Relaxed structures: LaIn

In LaIn, every In atom was replaced by Mg, Cd or Sn. Each began in the structure of LaIn, and the atoms and the lattice relaxed within its symmetry.

LaIn (Cmcm), relaxed in r2SCAN (our DFT code):
{"group": "Cmcm", "cell": {"a": 4.862, "b": 11.962, "c": 4.584}, "sites": [["In", "4c", 0, 0.4223, 0.75], ["La", "4c", 0, 0.1352, 0.75]]}

LaIn (Cmcm), relaxed in PBEsol (our DFT code):
{"group": "Cmcm", "cell": {"a": 4.71, "b": 11.904, "c": 4.512}, "sites": [["In", "4c", 0, 0.4231, 0.75], ["La", "4c", 0, 0.1402, 0.75]]}

LaIn (Cmcm), relaxed in SG4 (VASP):
{"group": "Cmcm", "cell": {"a": 4.699, "b": 11.944, "c": 4.519}, "sites": [["In", "4c", 0, 0.4236, 0.75], ["La", "4c", 0, 0.1409, 0.75]]}

LaIn (Cmcm), relaxed in HSE06 (our DFT code):
{"group": "Cmcm", "cell": {"a": 4.853, "b": 12.026, "c": 4.571}, "sites": [["In", "4c", 0, 0.4228, 0.75], ["La", "4c", 0, 0.136, 0.75]]}

LaMg (Cmcm), unstable to distortion according to a learned potential, relaxed in r2SCAN (our DFT code):
{"group": "Cmcm", "cell": {"a": 5.887, "b": 12.216, "c": 3.555}, "sites": [["La", "4c", 0, 0.1258, 0.75], ["Mg", "4c", 0, 0.404, 0.75]]}

LaMg (Cmcm), unstable to distortion according to a learned potential, relaxed in PBEsol (our DFT code):
{"group": "Cmcm", "cell": {"a": 5.915, "b": 11.787, "c": 3.402}, "sites": [["La", "4c", 0, 0.1195, 0.75], ["Mg", "4c", 0, 0.3987, 0.75]]}

LaMg (Cmcm), unstable to distortion according to a learned potential, relaxed in SG4 (VASP):
{"group": "Cmcm", "cell": {"a": 5.896, "b": 11.849, "c": 3.425}, "sites": [["La", "4c", 0, 0.1212, 0.75], ["Mg", "4c", 0, 0.3996, 0.75]]}

LaMg (Cmcm), unstable to distortion according to a learned potential, relaxed in HSE06 (our DFT code) (doubtful: it relaxed to a cell whose proportions differ from the given one's by over 8%):
{"group": "Cmcm", "cell": {"a": 5.709, "b": 12.334, "c": 3.746}, "sites": [["La", "4c", 0, 0.1291, 0.75], ["Mg", "4c", 0, 0.4081, 0.75]]}

LaCd (Cmcm), relaxed in PBEsol (our DFT code):
{"group": "Cmcm", "cell": {"a": 3.54, "b": 12.773, "c": 4.985}, "sites": [["Cd", "4c", 0, 0.4348, 0.25], ["La", "4c", 0, 0.1621, 0.25]]}

LaCd (Cmcm), relaxed in SG4 (VASP):
{"group": "Cmcm", "cell": {"a": 3.532, "b": 12.794, "c": 4.999}, "sites": [["Cd", "4c", 0, 0.4348, 0.25], ["La", "4c", 0, 0.1619, 0.25]]}

LaCd (Cmcm), relaxed in HSE06 (our DFT code):
{"group": "Cmcm", "cell": {"a": 3.777, "b": 12.952, "c": 5.034}, "sites": [["Cd", "4c", 0, 0.4333, 0.25], ["La", "4c", 0, 0.1574, 0.25]]}

LaSn (Cmcm), relaxed in SG4 (VASP):
{"group": "Cmcm", "cell": {"a": 4.764, "b": 11.84, "c": 4.379}, "sites": [["La", "4c", 0, 0.1368, 0.75], ["Sn", "4c", 0, 0.4143, 0.75]]}

LaSn (Cmcm), relaxed in HSE06 (our DFT code):
{"group": "Cmcm", "cell": {"a": 4.83, "b": 11.96, "c": 4.423}, "sites": [["La", "4c", 0, 0.1364, 0.75], ["Sn", "4c", 0, 0.4142, 0.75]]}

LaMg (Cmcm), held on the lattice of LaIn, relaxed in r2SCAN (our DFT code):
{"group": "Cmcm", "cell": {"a": 4.862, "b": 11.964, "c": 4.584}, "sites": [["La", "4c", 0, 0.1508, 0.75], ["Mg", "4c", 0, 0.4287, 0.75]]}

LaMg (Cmcm), held on the lattice of LaIn, relaxed in PBEsol (our DFT code):
{"group": "Cmcm", "cell": {"a": 4.71, "b": 11.904, "c": 4.512}, "sites": [["La", "4c", 0, 0.1538, 0.75], ["Mg", "4c", 0, 0.4278, 0.75]]}

LaMg (Cmcm), held on the lattice of LaIn, relaxed in SG4 (VASP):
{"group": "Cmcm", "cell": {"a": 4.697, "b": 11.943, "c": 4.52}, "sites": [["La", "4c", 0, 0.1543, 0.75], ["Mg", "4c", 0, 0.4282, 0.75]]}

LaMg (Cmcm), held on the lattice of LaIn, relaxed in HSE06 (our DFT code):
{"group": "Cmcm", "cell": {"a": 4.851, "b": 12.027, "c": 4.571}, "sites": [["La", "4c", 0, 0.1531, 0.75], ["Mg", "4c", 0, 0.4284, 0.75]]}
